Relaxed point defects in Al2CdSnAs4 (I-4)

Each is one defect in a periodic cell, named by the atoms that it adds and removes. Nearby atoms may have rearranged, and its site needn't be the most stable one. Unless it was free, the lattice is the bulk crystal's, which may come from another functional.

One interstitial H atom (Al8As16Cd4HSn4), relaxed in r2SCAN+rVV10 with the lattice free:
33
Lattice="5.9602 5.9229 -0.0073 5.9055 -5.8682 0.0025 -0.0772 -17.6768 -11.6845" pbc="T T T"
Sn 2.949 -20.613 -11.679
Sn 2.855 -14.755 -11.655
As 4.826 -13.358 -10.41
As 4.553 -19.137 -10.204
As 1.254 -16.288 -10.187
As 7.202 -16.131 -10.245
H 3.878 -12.337 -9.797
Al 5.911 -8.847 -8.798
Al 5.951 -14.707 -8.662
Cd 8.889 -11.767 -8.747
Cd 2.633 -11.486 -8.378
As 7.44 -13.383 -7.26
As 10.377 -10.131 -7.319
As 7.379 -7.553 -7.299
As 4.494 -10.116 -7.24
Sn 5.954 -11.779 -5.798
Al 2.978 -8.833 -5.761
Al 8.917 -8.815 -5.833
Sn 5.915 -5.896 -5.797
As 7.571 -10.278 -4.354
As 10.259 -7.329 -4.389
As 7.586 -4.411 -4.366
As 4.301 -7.368 -4.306
Cd 5.929 -8.851 -2.88
Al 2.959 -5.891 -2.893
Al 8.952 -5.857 -2.937
Cd 5.964 -2.927 -2.925
As 4.468 -4.555 -1.487
As 1.583 -1.354 -1.526
As 7.42 -1.283 -1.486
As 4.467 1.346 -1.463
Al 6.054 -5.831 -0.113
Al 5.943 0.015 -0.01
